Relaxed surfaces of Nd2Mo4O15 (P-1)

Miller indices refer to the conventional cell with roughly a = 7.4 Å, b = 7.5 Å, c = 11.7 Å, alpha = 88.9°, beta = 84.0°, gamma = 84.2°. A slab's termination, or an adsorbate's site, needn't be the most stable one. Unless it was free, the lattice is the bulk crystal's, which may come from another functional.

A (001) slab (8 Mo, 4 Nd and 30 O atoms), relaxed in r2SCAN with the first 18 atoms held:
42
Lattice="7.3347 0 0 0.6929 7.5097 0 0 0 27.7332" pbc="T T F"
O 4.823 2.006 11.895
O 1.505 2.162 12.42
O 6.595 3.866 12.732
O 3.862 4.524 12.838
O 3.557 7.366 12.767
O 1.29 5.626 13.296
Mo 5.299 2.693 13.448
Mo 3.077 5.88 13.581
O 5.984 6.45 13.602
O 6.28 1.508 14.132
Mo 1.853 2.078 14.152
Mo 6.965 5.265 14.285
O 3.64 2.333 14.437
O 1.068 3.434 14.895
O 1.373 0.593 14.966
O 5.67 4.092 15.001
O 3.425 5.797 15.314
O 7.442 5.952 15.838
O 3.627 4.593 7.717
O 7.755 7.087 7.719
Mo 3.817 4.466 9.385
Mo 7.515 7.266 9.376
O 5.157 0.334 9.636
O 5.465 3.843 9.693
O 0.662 1.054 9.982
O 2.582 3.217 9.98
O 3.53 6.087 10.081
O 7.806 5.675 10.153
Nd 3.083 0.859 10.632
Nd 7.563 3.414 10.631
Nd 4.702 4.545 17.103
Nd 1.847 7.099 17.102
O 4.459 2.284 17.58
O 1.4 1.872 17.652
O 2.348 4.741 17.753
O 4.268 6.905 17.751
O 6.799 4.116 18.04
O 6.415 0.115 18.097
Mo 1.113 3.492 18.348
Mo 4.75 0.693 18.357
O 4.509 0.871 20.014
O 1.302 3.365 20.016

A (101) slab (16 Mo, 8 Nd and 60 O atoms), relaxed in r2SCAN with the first 38 atoms held:
84
Lattice="7.5416 0 0 -0.3952 13.1733 0 0 0 29.4815" pbc="T T F"
Nd 0.067 4.996 12.12
O 4.398 9.95 12.13
O 5.255 0.15 12.214
O 0.617 9.765 12.428
O 2.408 5.258 12.49
Mo 3.956 6.086 12.455
O 6.482 2.61 12.831
O 3.053 1.588 12.914
O 2.441 11.947 12.853
O 5.314 5.072 13.092
O 0.035 7.106 13.315
O 3.802 7.513 13.451
Mo 0.21 8.773 13.812
Mo 3.169 13.151 13.917
O 6.973 13.137 14.287
O 0.323 4.299 14.503
O 6.222 9.308 14.499
Nd 3.9 9.673 14.485
O 4.456 11.98 14.653
O 4.991 1.257 14.829
Nd 5.546 3.565 14.996
O 3.225 3.93 14.982
O 1.582 8.938 14.979
O 2.474 0.101 15.194
Mo 6.278 0.087 15.564
Mo 1.695 4.465 15.67
O 5.645 5.725 16.03
O 1.87 6.131 16.167
O 4.133 8.166 16.39
O 7.006 1.291 16.629
O 6.394 11.65 16.567
O 2.965 10.627 16.65
Mo 5.491 7.152 17.026
O 7.039 7.979 16.992
O 1.289 3.473 17.053
O 4.192 13.088 17.268
O 5.049 3.288 17.352
Nd 1.838 8.242 17.361
O 6.323 3.017 7.766
O 7.004 7.347 8.144
O 2.437 7.36 8.263
O 4.293 4.618 8.422
Nd 4.712 6.906 8.617
Mo 5.5 3.516 9.148
Mo 0.909 7.742 9.112
O 4.903 9.06 9.441
O 0.929 9.449 9.534
O 6.491 4.685 10.027
O 3.327 11.362 9.953
O 2.505 0.677 10.128
O 6.105 1.798 10.082
O 6.277 11.39 10.386
O 3.918 3.055 10.533
Mo 4.754 10.482 10.49
O 0.811 6.784 10.579
O 4.385 6.587 10.83
Nd 1.113 11.509 10.857
Mo 2.612 2.037 11.179
O 1.157 3.03 11.157
O 0.525 0.347 11.705
Mo 6.526 1.218 11.731
Mo 2.921 12.019 17.751
O 1.381 12.89 17.776
O 0.748 10.207 18.324
Mo 6.835 11.2 18.303
Nd 0.792 1.729 18.625
O 5.062 6.651 18.652
O 1.094 6.453 18.902
O 5.529 10.182 18.949
Mo 4.693 2.756 18.991
O 3.17 1.848 19.096
O 3.342 11.44 19.4
O 6.942 12.561 19.354
O 6.119 1.876 19.528
O 2.956 8.552 19.455
O 0.976 3.788 19.947
O 4.544 4.177 20.04
Mo 3.947 9.721 20.333
Mo 0.996 5.496 20.369
Nd 4.735 6.331 20.865
O 5.154 8.62 21.06
O 7.01 5.877 21.218
O 2.443 5.89 21.338
O 3.124 10.22 21.716

A (100) slab (16 Mo, 8 Nd and 60 O atoms), relaxed in r2SCAN:
84
Lattice="7.5416 0 0 0.2787 11.8547 0 0 0 32.9308" pbc="T T F"
O 1.339 8.147 8.493
O 0.796 5.779 9.823
O 3.795 3.106 9.959
Mo 0.757 7.547 9.955
O 6.696 8.243 10.205
O 6.756 3.227 10.31
O 0.417 10.661 10.483
Nd 1.548 3.654 10.651
O 3.362 10.607 10.719
O 5.356 0.78 10.783
O 1.615 1.258 10.777
Mo 5.216 2.539 10.87
Mo 1.847 11.4 11.208
O 2.11 7.919 11.274
Nd 5.669 10.251 11.265
O 2.989 5.379 11.75
O 4.705 8.165 12.213
Mo 3.237 6.973 12.425
O 4.942 3.05 12.536
O 7.333 6.692 12.46
O 1.182 3.285 12.9
O 1.576 11.221 12.946
O 4.903 11.367 13.22
O 6.752 9.218 13.36
O 4.842 6.15 13.484
Mo 6.232 7.481 13.47
O 2.401 7.054 13.934
Mo 0.677 3.055 14.577
Nd 4.355 4.11 14.627
Mo 4.217 0.035 14.841
O 6.681 3.866 14.843
O 0.463 1.357 14.916
O 4.003 1.771 14.86
O 4.435 8.482 15.099
Nd 0.644 10.747 15.079
O 6.875 7.052 15.177
O 2.994 11.179 15.39
O 2.019 3.77 15.533
O 1.649 8.687 15.732
O 5.916 11.478 15.882
O 3.543 6.003 16.035
Mo 3.17 7.75 15.998
Mo 7.346 7.536 16.933
O 6.973 9.284 16.896
O 4.6 3.809 17.048
O 1.325 6.6 17.199
O 0.955 11.517 17.397
O 7.522 4.108 17.54
O 6.081 6.805 17.831
O 3.641 8.235 17.754
Nd 2.33 4.539 17.851
O 2.232 2.075 18.014
O 6.234 1.661 18.071
Mo 6.02 3.397 18.09
O 3.835 11.421 18.088
Nd 6.161 11.176 18.304
Mo 2.019 0.377 18.354
O 0.574 8.233 18.996
O 5.674 9.136 19.447
Mo 4.283 7.805 19.461
O 3.764 6.069 19.571
O 5.613 3.92 19.711
O 1.514 0.147 20.031
O 1.398 4.066 19.985
O 5.295 0.382 20.395
Mo 7.279 8.313 20.506
O 3.182 8.594 20.47
O 5.811 7.122 20.718
O 7.526 9.908 21.181
Mo 1.127 3.887 21.722
Nd 4.847 5.035 21.666
O 0.865 7.368 21.656
Mo 5.021 0.893 22.061
O 4.881 2.652 22.147
O 1.08 2.174 22.154
O 7.154 4.679 22.211
Nd 1.427 11.633 22.279
O 2.557 4.625 22.448
O 3.481 0.205 22.62
O 3.82 7.043 22.726
O 6.442 0.326 22.971
Mo 2.217 7.739 22.976
O 2.179 9.508 23.108
O 1.636 7.139 24.437

A (201) slab (24 Mo, 12 Nd and 90 O atoms), relaxed in r2SCAN with the first 64 atoms held:
126
Lattice="7.5416 0 0 -0.1164 23.975 0 0 0 29.0901" pbc="T T F"
O 4.133 11.86 12.124
O 1.39 16.798 12.197
O 7.368 3.395 12.334
Mo 1.695 8.103 12.439
O 5.645 9.414 12.443
Mo 2.914 15.935 12.379
O 4.991 4.788 12.503
O 1.87 9.842 12.464
Nd 0.346 18.947 12.465
Mo 4.235 20.087 12.491
O 2.686 19.3 12.75
O 7.039 11.845 12.754
O 4.851 2.382 13
Mo 5.491 11.058 13.013
Nd 1.838 12.198 13.038
O 0.314 21.303 13.04
Mo 6.812 15.21 13.125
O 4.08 21.731 13.061
Mo 0.489 23.042 13.064
O 2.474 3.775 13.17
O 0.794 14.346 13.307
O 5.593 19.284 13.379
Nd 4.296 0.116 13.468
Mo 6.278 3.862 13.529
O 6.5 23.744 13.581
O 6.761 16.845 13.799
O 5.534 14.309 13.875
O 1.289 7.525 14.041
O 1.861 23.519 14.143
O 7.006 5.31 14.226
O 3.331 15.884 14.157
O 5.049 7.429 14.378
O 5.072 11.04 14.712
O 6.789 2.585 14.933
O 3.115 13.159 14.864
O 0.602 18.925 14.947
O 1.29 10.944 15.05
O 4.587 4.16 15.215
O 3.36 1.624 15.291
O 3.504 18.7 15.509
Mo 3.843 14.607 15.561
Nd 5.825 18.353 15.622
O 4.411 23.16 15.711
O 1.785 4.123 15.783
O 0.105 14.694 15.92
Mo 3.309 3.259 15.965
Mo 1.974 19.402 16.026
O 5.924 20.713 16.029
O 2.149 21.141 16.05
Nd 0.741 6.271 16.052
Mo 4.63 7.411 16.077
O 5.27 16.087 16.09
O 3.081 6.624 16.336
O 7.318 23.144 16.341
O 0.709 8.627 16.626
O 4.475 9.055 16.647
O 5.13 13.681 16.587
Mo 5.77 22.357 16.599
Nd 2.117 23.497 16.625
Mo 7.207 2.534 16.711
Mo 0.884 10.366 16.651
O 2.753 15.074 16.756
O 1.189 1.671 16.893
O 5.988 6.609 16.966
O 5.521 4.437 7.765
O 2.28 20.296 8.04
O 6.847 20.352 8.095
Nd 4.564 19.95 8.516
O 4.459 22.278 8.683
O 3.191 0.825 8.792
O 6.455 15.863 8.802
Mo 0.819 20.948 8.84
O 0.847 22.71 8.798
O 6.166 0.659 8.981
O 4.555 17.727 9.056
Mo 5.851 4.23 9.406
Mo 4.497 23.902 9.375
O 7.269 3.124 9.543
Nd 0.961 1.087 9.622
Mo 5.744 16.773 10.025
O 6.149 5.809 10.1
O 4.24 3.691 10.235
O 0.865 20.394 10.502
O 6.864 18.017 10.556
O 4.647 20.163 10.783
O 4.414 23.779 11.133
O 2.594 1.895 11.348
O 6.334 15.362 11.392
O 0.8 23.633 11.446
O 0.29 7.65 11.475
O 4.186 16.814 11.488
O 2.831 14.362 11.705
O 3.218 7.38 11.821
Mo 3.568 3.215 12.003
Nd 5.552 7.112 12.097
Nd 4.569 11.357 16.993
Mo 6.553 15.254 17.087
O 6.903 11.089 17.269
O 7.29 4.107 17.385
O 5.935 1.655 17.602
O 2.289 10.819 17.615
O 1.663 18.811 17.644
O 3.786 3.107 17.698
O -0.015 16.574 17.742
O 5.591 18.665 17.957
O 5.357 22.281 18.307
O 3.257 0.452 18.534
O 1.598 22.05 18.588
O 5.88 14.778 18.855
O 3.971 12.66 18.99
Mo 4.376 1.696 19.065
O 2.852 15.345 19.547
Nd 1.618 17.382 19.468
Mo 4.27 14.239 19.684
Mo 5.508 18.542 19.715
O 5.566 0.742 20.034
O 3.955 17.81 20.109
O 3.665 2.606 20.288
O 6.929 17.644 20.298
O 1.615 19.734 20.292
Mo 1.643 21.496 20.25
O 5.546 20.166 20.407
Nd 5.441 22.494 20.574
O 0.183 22.148 21.05
O 3.157 22.092 20.995
O 4.599 14.032 21.325
